Relaxed structures from a DFT study of an As dangling bond (backed by one Al, one Ga and one In) near the interface of Al2O3 on As-terminated In0.5Ga0.5As(001)

They can include metastable forms and reference structures, such as a clean host or a free molecule. Learned potentials proposed many of the starting structures, and made any amorphous part.

A reaction's end (Al58As56Ga24H4In24O81), relaxed in r2SCAN:
247
Lattice="11.849 0 0 0 11.7451 0 -0.5169 -0.4714 31.2563" pbc="T T T"
As 0.933 0.737 0.221
As 7.944 2.071 0.24
As 4.135 4.704 0.202
As 8.117 7.737 0.256
As 10.647 4.83 0.401
H 5.243 5.726 0.4
As 0.67 6.497 0.497
As 3.471 9.352 0.633
As 9.601 9.698 0.641
In 11.801 2.752 1.566
In 5.791 8.714 1.561
Ga 2.648 11.465 1.605
Ga 8.521 0.001 1.749
In 5.719 2.936 1.688
Ga 2.622 5.707 1.904
Ga 9.004 5.935 1.86
In 11.691 8.606 1.889
As 4.104 1.299 3.016
As 10.083 1.382 3.113
As 7.385 4.414 3.115
As 4.183 7.185 3.185
As 7.252 10.169 3.213
As 1.416 4.109 3.301
As 1.394 10.13 3.307
As 10.134 7.28 3.517
Ga 8.688 2.827 4.58
In 5.654 11.66 4.646
Ga 2.846 2.718 4.681
In 5.713 5.713 4.698
Ga 2.807 8.634 4.679
In 11.586 11.615 4.674
In 11.718 5.639 4.782
Ga 8.65 8.746 4.773
As 1.42 1.289 6.133
As 7.321 1.359 6.084
As 4.125 10.146 6.148
As 4.167 4.196 6.17
As 10.02 4.224 6.164
As 1.453 7.18 6.172
As 7.283 7.224 6.168
As 10.037 10.176 6.209
Ga 8.666 -0.091 7.607
In 11.673 2.771 7.604
Ga 2.792 5.695 7.607
Ga 8.67 5.746 7.606
In 11.664 8.651 7.623
Ga 2.758 11.579 7.63
In 5.763 2.765 7.655
In 5.715 8.697 7.654
As 4.14 1.296 9.105
As 10.057 1.326 9.073
As 1.406 4.263 9.073
As 7.325 4.288 9.103
As 4.127 7.17 9.074
As 10.038 7.197 9.089
As 1.405 10.121 9.106
As 7.33 10.18 9.093
Ga 2.774 2.797 10.533
Ga 8.718 2.815 10.524
In 11.62 5.697 10.55
Ga 2.763 8.611 10.546
In 5.749 -0.139 10.615
In 11.648 -0.141 10.554
In 5.697 5.731 10.585
Ga 8.687 8.703 10.559
As 1.38 1.377 11.994
As 7.363 1.404 12.024
As 1.358 7.163 12.009
As 7.3 7.223 12.012
As 4.172 10.042 11.997
As 10.071 10.157 12.047
As 4.117 4.233 12.061
As 10.07 4.202 12.052
Ga 2.785 -0.163 13.306
Ga 8.653 5.708 13.406
Ga 8.756 -0.024 13.483
Ga 2.667 5.665 13.485
In -0.194 8.649 13.513
In -0.172 2.784 13.606
In 5.79 2.837 13.562
In 5.745 8.636 13.603
As 4.132 1.241 14.79
As 1.421 10.247 14.822
As 4.001 7.108 14.937
As 9.963 7.136 14.875
As 7.408 10.27 14.892
As 10.122 1.333 15.148
As 1.383 4.244 15.143
As 7.315 4.417 15.058
Ga 8.778 8.779 16.316
Ga 2.846 8.856 16.275
In 5.62 -0.205 16.372
Ga 2.777 2.518 16.412
Ga 8.695 2.925 16.466
In 11.521 5.782 16.483
In -0.094 -0.237 16.625
In 5.516 5.718 16.581
As 0.75 7.97 17.504
As 6.58 7.973 17.511
H 8.419 0.322 17.736
As 2.119 0.581 17.79
As 7.315 1.363 17.767
As 4.558 3.51 17.756
As 10.636 9.458 17.931
As 4.663 9.599 17.867
As 9.983 4.51 18.244
H 1.075 7.676 18.955
Al 3.008 3.966 19.436
O 9.613 -0.23 19.739
O 1.407 4.679 19.747
O 6.881 5.905 19.822
Al -0.166 3.762 19.859
Al 6.922 7.856 19.904
O 0.001 1.975 19.964
Al 8.636 5.718 19.97
Al 1.577 1.071 20.082
Al 7.47 1.757 20.192
O 6.946 9.63 20.18
O 4.528 0.372 20.311
O 8.776 7.494 20.398
Al 10.407 1.064 20.498
O 9.139 2.347 20.52
Al 8.339 10.681 20.512
O 2.746 2.513 20.65
O 3.824 5.177 20.554
Al 5.633 10.838 20.618
O 6.106 2.813 20.704
Al 4.505 1.986 20.753
Al 5.478 5.76 20.874
O 7.135 0.18 20.952
Al 2.133 5.857 21.036
O 5.459 7.528 21.083
O 1.149 -0.102 21.286
O 2.639 7.534 21.403
O 11.149 3.882 21.587
O 8.744 4.971 21.601
O 0.39 6.406 21.594
Al 9.854 8.256 21.653
O -0.297 8.909 21.84
O 9.136 9.881 21.876
Al 9.342 3.337 22.015
Al 4.149 8.333 22.006
O 4.742 10.05 22.009
O 10.505 0.751 22.277
O 6.243 5.145 22.404
Al 1.087 7.867 22.386
Al 0.662 10.417 22.37
O 4.419 2.672 22.493
Al 6.185 3.344 22.459
O 1.991 4.778 22.495
O 7.802 2.565 22.643
Al 0.19 5.005 22.625
Al 2.717 3.211 22.736
Al 7.93 5.913 22.917
O 9.299 7.173 22.983
O 1.943 9.41 23.031
Al 9.745 10.861 23.214
Al 11.418 1.855 23.336
O 1.246 2.433 23.303
Al 4.803 10.988 23.573
O 5.898 0.757 23.741
O 10.108 3.012 23.674
O 4.112 7.728 23.711
O 11.419 10.74 23.818
O 8.48 0.032 24.007
Al 7.48 1.49 24.011
O 3.541 0.524 24.11
O 1.242 7.307 24.085
O 7.101 7.077 24.218
O 6.121 3.161 24.309
O -0.398 5.181 24.313
Al 4.643 1.95 24.429
O 8.319 4.866 24.382
O 6.144 10.017 24.364
O 9.069 9.448 24.525
O 3.23 3.306 24.61
Al 8.822 7.726 24.619
Al 2.592 8.575 24.559
Al 5.405 7.193 24.776
O 3.777 9.976 24.844
Al 9.964 4.307 24.9
O -0.027 1.407 25.015
Al 7.726 10.455 24.956
Al 6.688 4.631 25.107
Al 1.533 2.397 25.206
O 5.127 5.488 25.262
Al 0.829 6.086 25.316
Al -0.124 -0.282 25.399
Al 3.029 -0.291 25.666
O 7.905 1.669 25.805
Al 3.614 4.62 25.802
O 2.489 5.905 25.933
O 1.365 10.743 25.931
O 9.582 6.968 25.953
Al 5.329 9.854 25.985
O 0.987 3.694 26.233
O 2.465 1.308 26.278
O 4.948 1.974 26.256
O 5.339 8.096 26.309
O 2.25 8.44 26.318
O 9.867 3.461 26.446
O 10.324 0.037 26.48
Al 9.537 1.668 26.597
O 7.12 10.259 26.592
Al 6.563 2.329 26.764
O 6.827 4.093 26.753
O 0.31 6.708 26.899
O 4.424 11.116 26.874
Al 10.6 7.546 27.239
O 11.157 9.246 27.26
Al 1.151 9.555 27.338
O 3.522 3.858 27.445
Al 3.509 2.038 27.532
Al 2.158 6.981 27.472
Al 1.112 3.659 27.972
Al 5.218 7.62 28.043
Al 10.634 10.819 27.988
O 3.847 6.526 28.244
Al 9.702 3.707 28.301
Al 6.766 4.846 28.347
Al 7.7 10.017 28.257
O 9.388 1.931 28.368
O 6.907 2.021 28.429
O 6.602 6.582 28.418
O 8.417 8.463 28.367
O 0.475 11.128 28.37
O 1.86 2.133 28.612
Al 4.759 11.218 28.641
O 11.363 4.103 28.681
O 1.693 5.295 28.695
O 1.783 8.443 28.658
O 9.059 11.112 28.72
O 8.474 4.912 28.759
O 10.354 6.756 28.831
O 4.713 9.158 28.777
O 4.462 1.338 28.896
Al 3.629 4.891 28.972
O 6.554 11.17 29.009
Al 8.451 6.858 29.094
Al 8.009 0.804 29.207
O 5.432 4.098 29.215
O 2.983 11.037 29.18
Al 1.56 0.46 29.346
Al -0.074 5.731 29.348
Al 3.069 9.274 29.582
Al 5.676 2.354 29.702
H 9.513 9.43 30.47

A reaction's end (Al58As56Ga24H4In24O81), relaxed in r2SCAN:
247
Lattice="11.849 0 0 0 11.7451 0 -0.5169 -0.4714 31.2563" pbc="T T T"
As 0.942 0.73 0.226
As 7.945 2.067 0.239
As 4.138 4.696 0.198
As 8.128 7.734 0.258
As 10.66 4.823 0.397
H 5.246 5.719 0.392
As 0.679 6.494 0.497
As 3.482 9.347 0.63
As 9.616 9.693 0.637
In 11.816 2.748 1.568
In 5.804 8.713 1.559
Ga 2.663 11.459 1.606
Ga 8.536 -0.004 1.748
In 5.73 2.93 1.691
Ga 2.634 5.702 1.906
Ga 9.017 5.926 1.858
In 11.702 8.601 1.893
As 4.121 1.289 3.019
As 10.1 1.374 3.112
As 7.402 4.405 3.116
As 4.2 7.177 3.182
As 7.271 10.161 3.212
As 1.433 4.102 3.303
As 1.412 10.121 3.308
As 10.149 7.269 3.517
Ga 8.708 2.816 4.583
In 5.677 11.652 4.649
Ga 2.865 2.709 4.683
In 5.732 5.707 4.699
Ga 2.827 8.626 4.681
In 11.605 11.608 4.676
In 11.737 5.631 4.786
Ga 8.669 8.736 4.775
As 1.444 1.277 6.135
As 7.349 1.343 6.088
As 4.151 10.134 6.149
As 4.191 4.185 6.17
As 10.044 4.21 6.165
As 1.478 7.168 6.174
As 7.306 7.211 6.17
As 10.061 10.163 6.208
Ga 8.696 -0.108 7.614
In 11.698 2.759 7.61
Ga 2.818 5.682 7.611
Ga 8.694 5.731 7.609
In 11.69 8.64 7.625
Ga 2.787 11.567 7.632
In 5.79 2.752 7.654
In 5.74 8.685 7.659
As 4.173 1.28 9.105
As 10.09 1.308 9.081
As 1.436 4.247 9.078
As 7.353 4.27 9.105
As 4.157 7.152 9.079
As 10.068 7.179 9.087
As 1.437 10.105 9.106
As 7.361 10.16 9.098
Ga 2.812 2.782 10.536
Ga 8.746 2.795 10.526
In -0.158 -0.155 10.563
In 5.783 -0.154 10.618
In 5.726 5.71 10.591
In 11.649 5.683 10.553
Ga 2.794 8.596 10.551
Ga 8.717 8.676 10.564
As 1.438 1.354 12
As 7.392 1.387 12.029
As 10.1 4.182 12.05
As 1.394 7.142 12.014
As 7.332 7.191 12.022
As 4.209 10.022 11.999
As 10.108 10.132 12.039
As 4.149 4.215 12.073
Ga 2.85 -0.176 13.328
Ga 8.674 5.664 13.422
Ga 8.796 -0.051 13.472
Ga 2.699 5.649 13.503
In -0.162 8.626 13.512
In -0.126 2.767 13.587
In 5.815 2.814 13.578
In 5.773 8.609 13.605
As 4.197 1.206 14.84
As 1.468 10.219 14.816
As 9.993 7.106 14.869
As 7.436 10.245 14.872
As 4.037 7.087 14.964
As 10.168 1.316 15.107
As 7.35 4.365 15.092
As 1.412 4.218 15.152
Ga 8.8 8.755 16.288
Ga 2.886 8.851 16.294
In 5.772 -0.169 16.442
Ga 2.806 2.488 16.426
Ga 8.703 2.818 16.498
In 11.54 5.756 16.488
In 5.553 5.683 16.606
In -0.069 11.491 16.575
As 0.78 7.949 17.509
As 6.603 7.97 17.514
As 2.118 0.555 17.796
As 7.596 1.156 17.826
As 4.564 3.475 17.802
As 10.662 9.428 17.881
As 4.705 9.624 17.878
As 9.969 4.513 18.245
H 9.14 0.153 18.806
H 1.078 7.667 18.969
Al 2.981 3.993 19.425
O 9.593 -0.205 19.695
O 1.385 4.707 19.748
O 6.868 5.91 19.833
O -0.008 2 19.946
Al -0.185 3.796 19.853
Al 6.901 7.85 19.906
Al 8.627 5.726 19.963
Al 1.572 1.082 20.075
Al 7.413 1.801 20.121
O 6.909 9.621 20.216
O 4.479 0.407 20.321
O 8.764 7.506 20.393
Al 10.423 1.13 20.535
O 9.109 2.335 20.535
Al 8.254 10.684 20.549
O 3.8 5.189 20.56
Al 5.562 10.843 20.568
Al 4.482 2.034 20.718
O 2.706 2.539 20.665
O 6.088 2.856 20.704
O 7.096 0.208 20.92
Al 5.459 5.759 20.878
Al 2.111 5.869 21.042
O 5.436 7.528 21.083
O 1.093 -0.09 21.27
O 2.614 7.545 21.407
O 11.127 3.881 21.587
O 8.73 4.984 21.602
O 0.361 6.417 21.602
Al 9.849 8.26 21.636
O -0.312 8.92 21.844
O 9.168 9.926 21.832
Al 9.31 3.349 22.02
Al 4.13 8.338 22.002
O 4.705 10.061 21.992
O 10.487 0.755 22.271
O 6.226 5.157 22.413
Al 1.068 7.875 22.394
Al 0.645 10.427 22.372
O 4.401 2.687 22.483
Al 6.162 3.355 22.462
O 1.964 4.784 22.496
Al 0.165 5.01 22.625
O 7.78 2.587 22.657
Al 2.692 3.211 22.706
Al 7.91 5.927 22.914
O 9.279 7.196 22.973
O 1.921 9.422 23.037
Al 9.726 10.843 23.242
Al 11.398 1.862 23.344
O 1.225 2.433 23.297
Al 4.779 10.999 23.558
O 5.877 0.764 23.742
O 10.086 3.014 23.674
O 4.094 7.737 23.708
O 11.406 10.758 23.822
O 8.458 0.044 23.992
Al 7.456 1.503 24.012
O 3.517 0.533 24.102
O 1.226 7.313 24.089
O 7.085 7.097 24.211
O 6.097 3.167 24.312
O 11.427 5.188 24.312
Al 4.618 1.96 24.423
O 8.302 4.883 24.383
O 6.123 10.025 24.35
O 9.044 9.467 24.492
O 3.21 3.313 24.603
Al 8.803 7.74 24.611
Al 2.576 8.582 24.561
Al 5.389 7.2 24.771
O 3.76 9.986 24.837
Al 9.944 4.31 24.9
Al 7.697 10.473 24.946
O -0.043 1.422 25.021
Al 6.671 4.635 25.106
Al 1.523 2.413 25.199
O 5.114 5.496 25.26
Al 0.816 6.082 25.317
Al -0.132 -0.267 25.407
Al 3.014 -0.28 25.661
O 7.886 1.67 25.805
Al 3.599 4.626 25.797
O 2.48 5.916 25.93
O 9.566 6.998 25.948
O 1.353 10.751 25.931
Al 5.309 9.86 25.975
O 0.974 3.713 26.223
O 2.449 1.318 26.273
O 4.929 1.981 26.253
O 5.323 8.103 26.303
O 2.238 8.45 26.32
O 9.848 3.466 26.445
O 10.305 0.041 26.475
Al 9.517 1.674 26.597
O 7.106 10.26 26.581
Al 6.543 2.333 26.765
O 6.814 4.096 26.751
O 0.296 6.714 26.895
O 4.411 11.125 26.866
Al 10.589 7.554 27.238
O 11.145 9.255 27.259
Al 1.139 9.564 27.341
O 3.504 3.865 27.441
Al 3.492 2.044 27.53
Al 2.144 6.988 27.471
Al 1.101 3.67 27.965
Al 5.205 7.625 28.038
Al 10.619 10.825 27.988
O 3.834 6.533 28.242
Al 7.684 10.022 28.249
Al 9.688 3.711 28.304
Al 6.754 4.853 28.345
O 9.374 1.935 28.368
O 6.891 2.026 28.429
O 6.588 6.588 28.415
O 8.401 8.469 28.364
O 0.459 11.14 28.366
O 1.844 2.14 28.606
Al 4.744 11.223 28.634
O 11.35 4.11 28.673
O 1.68 5.303 28.692
O 1.768 8.449 28.659
O 9.042 11.117 28.715
O 8.462 4.918 28.758
O 10.343 6.762 28.829
O 4.7 9.165 28.769
O 4.446 1.343 28.894
Al 3.617 4.897 28.971
O 6.539 11.175 28.999
Al 8.44 6.865 29.094
Al 7.992 0.808 29.206
O 5.419 4.103 29.208
O 2.967 11.04 29.17
Al 1.548 0.466 29.344
Al -0.088 5.734 29.351
Al 3.058 9.278 29.58
Al 5.659 2.36 29.704
H 9.532 9.419 30.465

A reaction's end (Al58As56Ga24H4In24O81), relaxed in HSE06:
247
Lattice="11.849 0 0 0 11.7451 0 -0.5169 -0.4714 31.2563" pbc="T T T"
As 0.93 0.735 0.222
As 7.952 2.076 0.237
As 4.155 4.715 0.198
As 8.12 7.745 0.269
As 10.656 4.83 0.394
H 5.257 5.744 0.393
As 0.664 6.496 0.493
As 3.462 9.339 0.636
As 9.599 9.692 0.649
In 11.811 2.755 1.561
In 5.791 8.727 1.555
Ga 2.657 11.469 1.598
Ga 8.526 0.005 1.748
In 5.719 2.939 1.68
Ga 2.629 5.717 1.892
Ga 9.009 5.932 1.857
In 11.695 8.607 1.881
As 4.114 1.303 3.012
As 10.093 1.387 3.106
As 7.386 4.41 3.106
As 4.194 7.192 3.175
As 7.252 10.175 3.207
As 1.418 4.12 3.291
As 1.396 10.132 3.296
As 10.144 7.281 3.509
Ga 8.695 2.829 4.577
In 5.66 11.664 4.644
Ga 2.85 2.725 4.674
In 5.72 5.718 4.687
Ga 2.811 8.638 4.672
In 11.593 11.617 4.665
In 11.725 5.644 4.776
Ga 8.655 8.75 4.766
As 1.42 1.294 6.127
As 7.323 1.363 6.081
As 4.133 10.151 6.143
As 4.178 4.205 6.161
As 10.031 4.229 6.159
As 1.454 7.186 6.168
As 7.285 7.227 6.161
As 10.047 10.181 6.201
Ga 8.673 -0.087 7.604
In 5.768 2.773 7.648
In 11.679 2.776 7.6
Ga 2.799 5.701 7.603
Ga 8.677 5.752 7.603
In 5.721 8.701 7.647
In 11.67 8.658 7.618
Ga 2.764 11.587 7.627
As 4.15 1.304 9.102
As 10.067 1.332 9.071
As 1.407 4.268 9.07
As 7.327 4.293 9.1
As 4.138 7.177 9.072
As 10.049 7.205 9.087
As 1.406 10.127 9.103
As 7.332 10.183 9.088
Ga 2.781 2.805 10.533
Ga 8.723 2.82 10.522
In 11.628 5.705 10.547
Ga 2.769 8.619 10.545
In 5.756 -0.133 10.608
In 11.654 -0.134 10.554
In 5.703 5.737 10.582
Ga 8.694 8.709 10.559
As 1.381 1.384 11.994
As 7.364 1.407 12.023
As 10.079 4.211 12.049
As 1.361 7.17 12.009
As 7.3 7.229 12.011
As 4.184 10.051 11.995
As 10.08 10.164 12.049
As 4.128 4.241 12.062
Ga 2.794 -0.153 13.305
Ga 8.656 5.712 13.405
Ga 8.76 -0.019 13.485
Ga 2.674 5.674 13.489
In -0.187 8.656 13.513
In -0.168 2.793 13.604
In 5.794 2.841 13.561
In 5.75 8.643 13.601
As 4.138 1.253 14.796
As 1.428 10.252 14.82
As 4.011 7.121 14.941
As 9.971 7.142 14.874
As 7.403 10.275 14.895
As 10.13 1.344 15.147
As 1.379 4.254 15.144
As 7.313 4.422 15.06
Ga 8.782 8.785 16.31
Ga 2.849 8.865 16.282
In 5.622 -0.195 16.374
Ga 2.776 2.533 16.414
Ga 8.701 2.935 16.471
In 11.522 5.793 16.487
In -0.082 -0.225 16.609
In 5.515 5.723 16.58
As 0.74 7.988 17.493
As 6.575 7.978 17.51
H 8.426 0.328 17.735
As 2.13 0.578 17.785
As 7.319 1.366 17.766
As 4.568 3.512 17.759
As 10.642 9.478 17.91
As 4.679 9.605 17.865
As 9.992 4.511 18.247
H 1.059 7.694 18.945
Al 3.013 3.955 19.447
O 9.602 -0.227 19.744
O 1.413 4.667 19.757
O 6.883 5.908 19.829
Al -0.161 3.752 19.868
Al 6.918 7.852 19.907
O -0.003 1.966 19.966
Al 8.637 5.72 19.977
Al 1.57 1.056 20.082
Al 7.469 1.748 20.194
O 6.944 9.624 20.19
O 4.523 0.358 20.32
O 8.777 7.494 20.4
Al 10.402 1.06 20.505
O 9.135 2.344 20.524
Al 8.334 10.679 20.515
O 3.827 5.17 20.562
Al 5.629 10.828 20.623
O 2.751 2.501 20.659
O 6.101 2.797 20.711
Al 4.504 1.968 20.765
O 7.127 0.172 20.949
Al 5.48 5.756 20.878
Al 2.138 5.845 21.047
O 5.456 7.521 21.089
O 1.128 -0.119 21.28
O 2.639 7.525 21.408
O 11.153 3.871 21.593
O 8.748 4.966 21.604
O 0.399 6.389 21.603
Al 9.838 8.255 21.663
O -0.309 8.889 21.848
O 9.136 9.885 21.876
Al 9.341 3.33 22.018
Al 4.146 8.325 22.011
O 4.739 10.042 22.016
O 10.501 0.75 22.282
O 6.247 5.132 22.404
Al 1.086 7.855 22.387
Al 0.643 10.402 22.367
O 4.422 2.659 22.5
Al 6.185 3.332 22.462
O 1.999 4.766 22.502
O 7.801 2.557 22.648
Al 0.2 4.988 22.633
Al 2.721 3.2 22.734
Al 7.928 5.897 22.922
O 9.27 7.175 22.986
O 1.929 9.401 23.028
Al 9.733 10.857 23.223
Al 11.422 1.853 23.331
O 1.247 2.432 23.301
Al 4.796 10.982 23.581
O 10.111 3.007 23.673
O 4.106 7.727 23.716
O 5.896 0.751 23.754
O 11.407 10.733 23.82
O 8.471 0.028 24.018
Al 7.475 1.488 24.019
O 3.544 0.517 24.117
O 1.242 7.299 24.085
O 7.087 7.044 24.242
O 6.124 3.156 24.313
O -0.396 5.173 24.319
Al 4.641 1.944 24.435
O 8.323 4.857 24.384
O 6.13 10.01 24.372
O 9.043 9.441 24.519
O 3.229 3.297 24.609
Al 8.803 7.719 24.624
Al 2.581 8.572 24.556
Al 5.388 7.182 24.785
O 3.766 9.971 24.847
Al 9.967 4.294 24.898
O -0.014 1.399 25.001
Al 7.709 10.452 24.957
Al 6.681 4.64 25.098
Al 1.538 2.389 25.202
O 5.108 5.477 25.259
Al 0.824 6.092 25.32
Al -0.123 -0.282 25.397
Al 3.027 -0.295 25.669
O 7.901 1.67 25.809
Al 3.597 4.61 25.805
O 2.48 5.901 25.94
O 1.361 10.742 25.935
O 9.581 6.985 25.955
Al 5.319 9.844 25.99
O 0.997 3.681 26.234
O 2.467 1.302 26.278
O 4.945 1.978 26.258
O 5.327 8.087 26.315
O 2.231 8.436 26.311
O 9.866 3.455 26.447
O 10.334 0.052 26.484
Al 9.526 1.67 26.605
O 7.11 10.246 26.592
O 6.821 4.104 26.747
Al 6.558 2.342 26.756
O 0.305 6.708 26.906
O 4.419 11.109 26.874
Al 10.595 7.55 27.243
O 11.152 9.25 27.266
Al 1.143 9.553 27.338
O 3.513 3.854 27.448
Al 3.504 2.034 27.533
Al 2.153 6.984 27.47
Al 1.117 3.655 27.97
Al 5.21 7.615 28.05
Al 10.636 10.825 27.987
O 3.838 6.525 28.248
Al 9.698 3.709 28.304
Al 6.761 4.848 28.346
Al 7.696 10.017 28.254
O 9.38 1.936 28.371
O 6.904 2.024 28.419
O 6.593 6.581 28.43
O 8.407 8.465 28.381
O 0.475 11.122 28.375
O 1.861 2.126 28.612
Al 4.758 11.218 28.637
O 11.362 4.1 28.671
O 1.69 5.286 28.7
O 1.788 8.447 28.651
O 9.054 11.116 28.707
O 8.468 4.913 28.756
O 10.347 6.753 28.829
O 4.712 9.156 28.78
O 4.461 1.336 28.893
Al 3.619 4.888 28.97
O 6.553 11.172 29.004
Al 8.445 6.861 29.099
Al 8 0.805 29.199
O 5.43 4.095 29.21
O 2.989 11.037 29.186
Al 1.562 0.455 29.347
Al -0.081 5.725 29.341
Al 3.07 9.275 29.582
Al 5.675 2.353 29.691
H 9.495 9.434 30.475

A reaction's end (Al58As56Ga24H4In24O81), relaxed in HSE06:
247
Lattice="11.849 0 0 0 11.7451 0 -0.5169 -0.4714 31.2563" pbc="T T T"
As 0.938 0.731 0.224
As 7.951 2.073 0.237
As 4.152 4.706 0.193
As 8.126 7.74 0.268
As 10.66 4.819 0.39
H 5.255 5.734 0.389
As 0.666 6.489 0.491
As 3.47 9.333 0.633
As 9.607 9.686 0.647
In 11.816 2.749 1.564
In 5.798 8.719 1.556
Ga 2.664 11.46 1.6
Ga 8.532 -0.003 1.748
In 5.723 2.93 1.682
Ga 2.632 5.708 1.891
Ga 9.015 5.92 1.854
In 11.7 8.598 1.885
As 4.124 1.291 3.014
As 10.101 1.376 3.106
As 7.394 4.399 3.107
As 4.202 7.181 3.172
As 7.263 10.163 3.206
As 1.426 4.109 3.292
As 1.405 10.121 3.296
As 10.151 7.266 3.508
Ga 8.705 2.816 4.579
In 5.674 11.652 4.646
Ga 2.859 2.712 4.676
In 5.729 5.708 4.688
Ga 2.822 8.627 4.673
In 11.604 11.606 4.667
In 11.735 5.633 4.78
Ga 8.665 8.735 4.768
As 1.434 1.279 6.128
As 7.341 1.345 6.084
As 4.149 10.136 6.143
As 4.191 4.189 6.161
As 10.045 4.212 6.16
As 1.469 7.171 6.169
As 7.298 7.211 6.163
As 10.062 10.164 6.2
Ga 8.692 -0.108 7.611
In 5.785 2.757 7.647
In 11.694 2.761 7.604
Ga 2.813 5.685 7.607
Ga 8.691 5.733 7.605
In 11.685 8.644 7.62
Ga 2.781 11.572 7.628
In 5.736 8.686 7.651
As 4.173 1.286 9.101
As 10.09 1.31 9.077
As 1.426 4.248 9.074
As 7.343 4.272 9.101
As 4.156 7.157 9.075
As 10.068 7.183 9.084
As 1.427 10.108 9.102
As 7.352 10.159 9.093
Ga 2.808 2.787 10.536
Ga 8.74 2.797 10.524
In 11.647 5.688 10.55
Ga 2.789 8.601 10.548
In -0.163 -0.151 10.562
In 5.779 -0.15 10.61
In 5.721 5.714 10.587
Ga 8.713 8.678 10.563
As 1.429 1.358 11.999
As 7.382 1.388 12.028
As 10.101 4.187 12.045
As 1.387 7.146 12.013
As 7.323 7.194 12.02
As 4.21 10.029 11.995
As 10.107 10.136 12.039
As 4.149 4.222 12.073
Ga 2.849 -0.168 13.327
Ga 8.669 5.665 13.419
Ga 8.79 -0.049 13.474
Ga 2.696 5.656 13.506
In -0.165 8.631 13.511
In -0.131 2.774 13.584
In 5.81 2.817 13.576
In 5.767 8.614 13.6
As 4.193 1.217 14.846
As 1.465 10.222 14.814
As 9.991 7.11 14.865
As 7.416 10.249 14.873
As 4.038 7.098 14.967
As 10.166 1.325 15.104
As 7.34 4.368 15.093
As 1.4 4.227 15.153
Ga 8.79 8.761 16.275
Ga 2.882 8.861 16.301
In 5.763 -0.156 16.445
Ga 2.796 2.502 16.43
Ga 8.696 2.821 16.503
In 11.531 5.766 16.489
In -0.066 -0.241 16.559
In 5.545 5.687 16.604
As 0.759 7.965 17.496
As 6.591 7.974 17.514
As 2.125 0.549 17.79
As 7.606 1.137 17.823
As 4.572 3.475 17.802
As 10.656 9.445 17.85
As 4.714 9.627 17.875
As 9.977 4.51 18.25
H 9.199 0.125 18.829
H 1.052 7.689 18.957
Al 2.989 3.985 19.437
O 9.612 -0.208 19.714
O 1.396 4.701 19.76
O 6.876 5.913 19.842
Al -0.176 3.793 19.864
Al 6.901 7.847 19.907
O -0.002 1.998 19.95
Al 8.633 5.729 19.972
Al 1.572 1.069 20.074
Al 7.419 1.79 20.116
O 6.913 9.617 20.222
O 4.483 0.397 20.327
O 8.77 7.507 20.395
O 9.113 2.33 20.542
Al 8.257 10.682 20.549
Al 10.434 1.134 20.553
O 3.81 5.184 20.569
Al 5.566 10.836 20.572
Al 4.489 2.02 20.727
O 2.717 2.528 20.672
O 6.093 2.839 20.71
O 7.099 0.2 20.918
Al 5.466 5.757 20.883
Al 2.122 5.859 21.054
O 5.439 7.523 21.089
O 1.073 -0.101 21.264
O 2.62 7.539 21.412
O 11.137 3.873 21.596
O 8.739 4.981 21.607
O 0.377 6.402 21.613
Al 9.838 8.261 21.646
O -0.319 8.903 21.85
O 9.172 9.931 21.835
Al 9.315 3.345 22.026
Al 4.132 8.335 22.006
O 4.709 10.057 21.998
O 10.493 0.76 22.284
O 6.235 5.146 22.414
Al 1.072 7.867 22.393
Al 0.631 10.417 22.369
O 4.41 2.678 22.487
Al 6.17 3.343 22.465
O 1.978 4.776 22.504
Al 0.182 4.996 22.636
O 7.787 2.583 22.666
Al 2.703 3.203 22.708
Al 7.913 5.914 22.92
O 9.256 7.199 22.976
O 1.913 9.417 23.031
Al 11.409 1.867 23.344
O 1.234 2.438 23.297
Al 9.718 10.837 23.256
Al 4.78 10.996 23.565
O 10.096 3.015 23.677
O 4.093 7.739 23.712
O 5.882 0.761 23.753
O 11.398 10.749 23.826
O 8.454 0.041 24.005
Al 7.457 1.504 24.021
O 3.527 0.528 24.108
O 1.229 7.313 24.089
O 7.077 7.069 24.232
O 6.105 3.164 24.316
O 11.437 5.185 24.321
Al 4.625 1.956 24.431
O 8.311 4.878 24.388
O 6.114 10.02 24.359
O 9.024 9.462 24.487
O 3.216 3.305 24.603
Al 8.789 7.735 24.615
Al 2.571 8.584 24.557
Al 5.378 7.192 24.778
O 3.755 9.983 24.84
Al 9.952 4.304 24.902
Al 7.685 10.471 24.949
O -0.022 1.414 25.008
Al 6.669 4.645 25.099
Al 1.537 2.405 25.197
O 5.101 5.488 25.256
Al 0.815 6.098 25.321
Al -0.126 -0.266 25.405
Al 3.019 -0.283 25.665
O 7.888 1.673 25.81
Al 3.587 4.619 25.799
O 2.473 5.913 25.936
O 9.572 7.017 25.949
O 1.356 10.751 25.933
Al 5.304 9.852 25.98
O 0.991 3.696 26.227
O 2.458 1.313 26.274
O 4.933 1.985 26.256
O 5.317 8.096 26.308
O 2.226 8.447 26.313
O 9.852 3.463 26.449
O 10.322 0.06 26.481
Al 9.513 1.679 26.608
O 7.102 10.249 26.582
O 6.813 4.109 26.746
Al 6.545 2.348 26.759
O 0.296 6.719 26.904
O 4.412 11.118 26.867
Al 10.587 7.563 27.243
O 11.146 9.262 27.264
Al 1.138 9.564 27.34
O 3.503 3.863 27.444
Al 3.496 2.043 27.531
Al 2.146 6.992 27.47
Al 1.113 3.665 27.965
Al 5.204 7.623 28.043
Al 10.628 10.835 27.988
O 3.832 6.533 28.245
Al 7.688 10.023 28.248
Al 9.691 3.715 28.311
Al 6.756 4.857 28.343
O 9.373 1.942 28.373
O 6.895 2.031 28.421
O 6.587 6.59 28.424
O 8.402 8.472 28.376
O 0.468 11.136 28.369
O 1.854 2.135 28.608
Al 4.75 11.224 28.631
O 11.357 4.109 28.665
O 1.684 5.297 28.695
O 1.78 8.456 28.652
O 9.045 11.122 28.703
O 8.461 4.922 28.755
O 10.341 6.762 28.827
O 4.706 9.164 28.771
O 4.453 1.343 28.891
Al 3.615 4.896 28.967
O 6.545 11.178 28.995
Al 8.439 6.869 29.099
Al 7.99 0.809 29.2
O 5.424 4.103 29.204
O 2.981 11.042 29.179
Al 1.557 0.464 29.347
Al -0.086 5.733 29.338
Al 3.066 9.28 29.581
Al 5.666 2.361 29.694
H 9.506 9.426 30.473
